Relaxed structures: P21/m TiS3(001) on Fddd Ag2SO4(111)

5 cells of TiS3(001) on 2 of Ag2SO4(111), with [110] along [1-10]; the film is strained by −1.7% and −4.9% in the plane and +2.4% along its normal. The learned potential PET-MAD placed the film on the substrate, for up to three pairs of terminations. DFT then relaxed up to 6 Å on each side of the interface, with the rest of the substrate held and the rest of the film rigid, and the same atoms of each slab alone.

The interface (32 Ag, 64 O, 106 S and 30 Ti atoms), relaxed in r2SCAN+rVV10:
232
Lattice="5.841 0 0 2.8542 13.5786 0 0 0 57.6" pbc="T T F"
O 5.578 0.967 7.183
Ag 1.627 2.108 7.232
O 7.005 7.757 7.183
Ag 3.054 8.898 7.232
O 3.857 2.684 7.441
O 5.284 9.473 7.441
S 4.5 1.468 8.046
S 5.927 8.258 8.046
O 1.039 4.238 8.113
Ag 4.526 4.85 8.08
O 2.466 11.027 8.113
Ag 5.953 11.639 8.08
O 3.435 0.432 8.189
O 4.862 7.221 8.189
O 5.037 1.824 9.399
O 2.634 5.598 9.35
O 6.464 8.613 9.399
O 4.061 12.387 9.35
S 1.538 4.608 9.453
S 2.965 11.397 9.453
Ag 1.681 1.051 9.86
Ag 3.108 7.841 9.86
O 2.076 3.402 10.167
O 3.503 10.192 10.167
O 6.255 5.173 10.251
O 7.682 11.962 10.251
Ag 4.43 3.867 10.853
Ag 5.856 10.656 10.853
Ag 4.33 0.468 11.288
Ag 5.757 7.258 11.288
O 1.024 1.08 12.139
O 2.451 7.869 12.139
O 3.959 5.957 12.302
O 5.386 12.746 12.302
Ag 1.468 3.375 12.582
Ag 2.895 10.164 12.582
O 3.944 2.416 12.671
O 5.371 9.205 12.671
O 1.616 5.732 12.868
S 2.788 6.642 12.902
O 3.043 12.521 12.868
S 4.215 13.431 12.902
S 4.281 2.783 14.068
O 5.453 3.694 14.102
S 5.708 9.573 14.068
O 6.88 10.483 14.102
O 1.698 0.22 14.3
O 3.125 7.01 14.3
Ag 5.601 6.051 14.389
Ag 7.029 12.84 14.389
O 3.11 3.468 14.669
O 4.537 10.258 14.669
O 4.618 1.556 14.831
O 6.045 8.345 14.831
Ag 1.254 2.192 15.555
Ag 2.681 8.981 15.555
Ag 2.961 5.378 16.08
Ag 4.388 12.167 16.08
O 5.438 6.014 16.803
O 6.865 12.803 16.803
O 1.105 4.101 16.966
O 2.532 10.891 16.966
Ag 4.455 1.519 17.246
Ag 5.882 8.309 17.246
O 1.09 0.56 17.335
O 2.517 7.349 17.335
O 4.603 3.876 17.532
O 6.03 10.665 17.532
S 5.775 4.786 17.566
S 7.202 11.576 17.566
S 1.427 0.928 18.732
S 2.854 7.717 18.732
O 2.599 1.838 18.766
O 4.026 8.627 18.766
O 6.112 5.154 18.964
O 7.539 11.943 18.964
Ag 2.747 4.195 19.053
Ag 4.174 10.984 19.053
O 6.096 1.613 19.333
O 7.524 8.402 19.333
O 3.189 6.481 19.492
O 4.618 13.277 19.498
Ag 4.225 0.368 20.162
Ag 5.653 7.152 20.157
Ag 6.224 3.497 20.801
Ag 7.733 10.307 20.816
O 3.127 4.2 21.534
O 4.65 11.024 21.514
O 4.403 2.136 21.741
O 5.895 8.942 21.657
O 6.243 5.598 21.845
Ag 3.33 6.627 21.844
O 7.713 12.427 21.866
Ag 4.89 13.35 21.936
O 1.999 2.148 22.171
O 3.517 9.004 22.214
S 3.267 2.93 22.291
S 4.807 9.752 22.268
S 6.241 5.921 23.294
S 7.834 12.648 23.329
O 0.248 0.048 23.608
O 1.587 6.81 23.596
O 3.557 3.2 23.725
O 5.006 6.645 23.66
O 5.194 10.022 23.68
Ag 5.949 2.357 23.94
O 6.576 13.201 23.871
Ag 7.483 9.131 23.997
O 8.213 11.368 23.981
O 6.405 4.686 24.088
Ag 3.17 5.295 24.56
Ag 4.712 12.002 24.758
S 2.541 8.469 26.597
S 1.989 0.271 26.686
S 6.066 2.975 26.663
S 4.316 5.73 26.741
S 6.607 11.156 26.714
S 3.695 1.372 26.777
S 1.925 4.083 26.803
S 6.026 6.824 26.792
S 4.255 9.552 26.798
S 8.308 12.256 26.834
Ti 1.93 2.166 28.287
Ti 6.018 4.886 28.289
Ti 4.252 7.618 28.281
Ti 2.476 10.319 28.287
Ti 6.549 13.043 28.304
S 5.743 0.819 29.185
S 3.98 3.532 29.18
S 2.217 6.255 29.178
S 6.291 8.966 29.18
S 4.521 11.682 29.188
S 2.816 0.825 30.107
S 1.054 3.533 30.1
S 5.134 6.256 30.096
S 3.362 8.963 30.096
S 7.439 11.679 30.107
Ti 4.861 2.18 30.996
Ti 3.095 4.896 30.996
Ti 7.171 7.611 30.996
Ti 5.405 10.327 30.996
Ti 3.64 13.043 30.996
S 4.87 0.285 32.533
S 3.105 3.001 32.533
S 1.339 5.716 32.533
S 5.415 8.432 32.533
S 3.649 11.148 32.533
S 0.762 1.343 32.556
S 4.838 4.058 32.556
S 3.072 6.774 32.556
S 7.148 9.49 32.556
S 5.382 12.205 32.556
S 2.898 0.913 35.655
S 4.617 1.991 35.686
S 1.133 3.628 35.655
S 2.852 4.706 35.686
S 5.208 6.344 35.655
S 6.927 7.422 35.686
S 3.442 9.06 35.655
S 5.162 10.138 35.686
S 7.518 11.775 35.655
S 3.396 12.853 35.686
Ti 4.63 0.086 37.216
Ti 2.864 2.802 37.216
Ti 6.939 5.518 37.216
Ti 5.174 8.233 37.216
Ti 3.408 10.949 37.216
S 0.832 1.442 38.125
S 4.908 4.158 38.125
S 3.142 6.874 38.125
S 7.218 9.59 38.125
S 5.452 12.305 38.125
S 3.747 1.444 39.032
S 1.981 4.16 39.032
S 6.057 6.876 39.032
S 4.291 9.592 39.032
S 8.367 12.307 39.032
Ti 1.714 0.083 39.941
Ti 5.79 2.799 39.941
Ti 4.024 5.514 39.941
Ti 2.259 8.23 39.941
Ti 6.334 10.946 39.941
S 5.799 0.904 41.478
S 1.691 1.961 41.501
S 4.034 3.619 41.478
S 5.767 4.677 41.501
S 2.268 6.335 41.478
S 4.001 7.393 41.501
S 6.343 9.051 41.478
S 2.236 10.109 41.501
S 4.578 11.767 41.478
S 6.311 12.824 41.501
S 3.827 1.532 44.599
S 5.546 2.61 44.63
S 2.061 4.247 44.599
S 3.781 5.325 44.63
S 6.137 6.963 44.599
S 2.015 8.041 44.63
S 4.371 9.679 44.599
S 6.091 10.757 44.63
S 2.606 12.394 44.599
S 4.325 13.472 44.63
Ti 5.558 0.705 46.161
Ti 3.793 3.421 46.161
Ti 2.027 6.137 46.161
Ti 6.103 8.852 46.161
Ti 4.337 11.568 46.161
S 1.754 2.067 47.063
S 5.83 4.783 47.063
S 4.064 7.499 47.063
S 2.299 10.215 47.063
S 6.374 12.93 47.063
S 4.678 2.066 47.964
S 2.912 4.781 47.964
S 6.988 7.497 47.964
S 5.222 10.213 47.964
S 3.456 12.928 47.964
Ti 2.642 0.709 48.87
Ti 0.876 3.425 48.87
Ti 4.952 6.141 48.87
Ti 3.186 8.857 48.87
Ti 7.261 11.572 48.87
S 0.896 1.528 50.408
S 2.617 2.606 50.417
S 4.972 4.244 50.408
S 6.693 5.322 50.417
S 3.206 6.96 50.408
S 4.927 8.037 50.417
S 7.282 9.675 50.408
S 3.162 10.753 50.417
S 5.516 12.391 50.408
S 7.237 13.469 50.417

The strained slab of P21/m TiS3(001) alone (90 S and 30 Ti atoms), relaxed in r2SCAN+rVV10:
120
Lattice="5.841 0 0 2.8542 13.5786 0 0 0 38.4" pbc="T T F"
S 1.975 0.281 7.367
S 3.691 1.374 7.367
S 6.05 2.996 7.367
S 1.926 4.089 7.367
S 4.285 5.712 7.367
S 6.001 6.805 7.368
S 2.519 8.428 7.367
S 4.236 9.521 7.368
S 6.594 11.144 7.367
S 8.311 12.236 7.367
Ti 1.95 2.185 8.905
Ti 6.025 4.901 8.905
Ti 4.26 7.616 8.905
Ti 2.494 10.332 8.905
Ti 6.57 13.048 8.905
S 5.755 0.826 9.805
S 3.989 3.542 9.805
S 2.224 6.258 9.805
S 6.299 8.973 9.805
S 4.534 11.689 9.805
S 2.833 0.826 10.72
S 1.067 3.542 10.72
S 5.143 6.258 10.72
S 3.377 8.973 10.72
S 7.453 11.689 10.72
Ti 4.871 2.187 11.617
Ti 3.106 4.902 11.617
Ti 7.181 7.618 11.617
Ti 5.415 10.334 11.617
Ti 3.65 13.05 11.617
S 4.88 0.292 13.154
S 0.772 1.349 13.177
S 3.115 3.007 13.154
S 4.848 4.065 13.177
S 1.349 5.723 13.154
S 3.082 6.781 13.177
S 5.425 8.439 13.154
S 7.158 9.496 13.177
S 3.659 11.155 13.154
S 5.392 12.212 13.177
S 2.908 0.919 16.276
S 4.628 1.997 16.306
S 1.143 3.635 16.276
S 2.862 4.713 16.306
S 5.218 6.351 16.276
S 6.938 7.429 16.306
S 3.453 9.066 16.276
S 5.172 10.145 16.306
S 7.528 11.782 16.276
S 3.406 12.86 16.306
Ti 4.64 0.093 17.837
Ti 2.874 2.809 17.837
Ti 6.95 5.524 17.837
Ti 5.184 8.24 17.837
Ti 3.418 10.956 17.837
S 0.842 1.449 18.745
S 4.918 4.165 18.745
S 3.152 6.881 18.745
S 7.228 9.596 18.745
S 5.462 12.312 18.745
S 3.757 1.451 19.652
S 1.992 4.167 19.652
S 6.067 6.883 19.652
S 4.301 9.599 19.652
S 8.377 12.314 19.652
Ti 1.725 0.09 20.561
Ti 5.8 2.806 20.561
Ti 4.034 5.521 20.561
Ti 2.269 8.237 20.561
Ti 6.344 10.953 20.561
S 5.809 0.911 22.099
S 1.701 1.968 22.121
S 4.044 3.626 22.099
S 5.777 4.684 22.121
S 2.278 6.342 22.099
S 4.011 7.4 22.121
S 6.354 9.058 22.099
S 2.246 10.115 22.121
S 4.588 11.774 22.099
S 6.321 12.831 22.121
S 3.837 1.538 25.22
S 2.072 4.254 25.22
S 6.147 6.97 25.22
S 4.381 9.685 25.22
S 2.616 12.401 25.22
S 5.557 2.616 25.251
S 3.791 5.332 25.251
S 2.025 8.048 25.251
S 6.101 10.763 25.251
S 4.335 13.479 25.251
Ti 5.569 0.712 26.782
Ti 3.803 3.428 26.782
Ti 2.037 6.143 26.782
Ti 6.113 8.859 26.782
Ti 4.347 11.575 26.782
S 1.765 2.074 27.684
S 5.84 4.79 27.684
S 4.074 7.505 27.684
S 2.309 10.221 27.684
S 6.384 12.937 27.684
S 4.688 2.072 28.585
S 2.922 4.788 28.585
S 6.998 7.504 28.585
S 5.232 10.22 28.585
S 3.467 12.935 28.585
Ti 2.652 0.716 29.491
Ti 0.886 3.432 29.491
Ti 4.962 6.148 29.491
Ti 3.196 8.863 29.491
Ti 7.272 11.579 29.491
S 0.907 1.535 31.028
S 2.628 2.613 31.038
S 4.982 4.251 31.028
S 6.703 5.329 31.038
S 3.216 6.967 31.028
S 4.937 8.044 31.038
S 7.292 9.682 31.028
S 3.172 10.76 31.038
S 5.526 12.398 31.028
S 7.247 13.476 31.038
